Relaxed crystal structures

SrNbO3 (Pnma), relaxed in PBE:
{"group": "Pnma", "cell": {"a": 5.731, "b": 8.109, "c": 5.732}, "sites": [["Sr", "4c", 0.0133, 0.25, 0.5009], ["Nb", "4a", 0, 0, 0], ["O", "4c", 0.4961, 0.25, 0.4659], ["O", "8d", 0.226, 0.5174, 0.2741]]}

LaScO3 (Pnma), relaxed in PBE:
{"group": "Pnma", "cell": {"a": 5.835, "b": 8.145, "c": 5.698}, "sites": [["La", "4c", 0.0458, 0.25, 0.5119], ["Sc", "4a", 0, 0, 0], ["O", "4c", 0.4649, 0.25, 0.3988], ["O", "8d", 0.2034, 0.5539, 0.2964]]}

YScO3 (Pnma), relaxed in PBE:
{"group": "Pnma", "cell": {"a": 5.734, "b": 7.986, "c": 5.449}, "sites": [["Y", "4c", 0.0616, 0.25, 0.5203], ["Sc", "4a", 0, 0, 0], ["O", "4c", 0.4419, 0.25, 0.3692], ["O", "8d", 0.1945, 0.5688, 0.308]]}

GdScO3 (Pnma), relaxed in PBE:
{"group": "Pnma", "cell": {"a": 5.774, "b": 8.015, "c": 5.511}, "sites": [["Gd", "4c", 0.0592, 0.25, 0.5184], ["Sc", "4a", 0, 0, 0], ["O", "4c", 0.4482, 0.25, 0.3764], ["O", "8d", 0.1958, 0.5649, 0.3062]]}

CeScO3 (Pnma), relaxed in PBE:
{"group": "Pnma", "cell": {"a": 5.846, "b": 8.077, "c": 5.632}, "sites": [["Ce", "4c", 0.057, 0.25, 0.5142], ["Sc", "4a", 0, 0, 0], ["O", "4c", 0.4587, 0.25, 0.3896], ["O", "8d", 0.1986, 0.5575, 0.3029]]}

YAlO3 (Pnma), relaxed in PBE:
{"group": "Pnma", "cell": {"a": 5.385, "b": 7.44, "c": 5.213}, "sites": [["Y", "4c", 0.0557, 0.25, 0.5134], ["Al", "4a", 0, 0, 0], ["O", "4c", 0.4756, 0.25, 0.4119], ["O", "8d", 0.205, 0.5464, 0.2952]]}

LaYO3 (Pnma), relaxed in PBE:
{"group": "Pnma", "cell": {"a": 6.108, "b": 8.59, "c": 5.906}, "sites": [["La", "4c", 0.0475, 0.25, 0.516], ["Y", "4a", 0, 0, 0], ["O", "4c", 0.4392, 0.25, 0.369], ["O", "8d", 0.194, 0.5701, 0.3077]]}
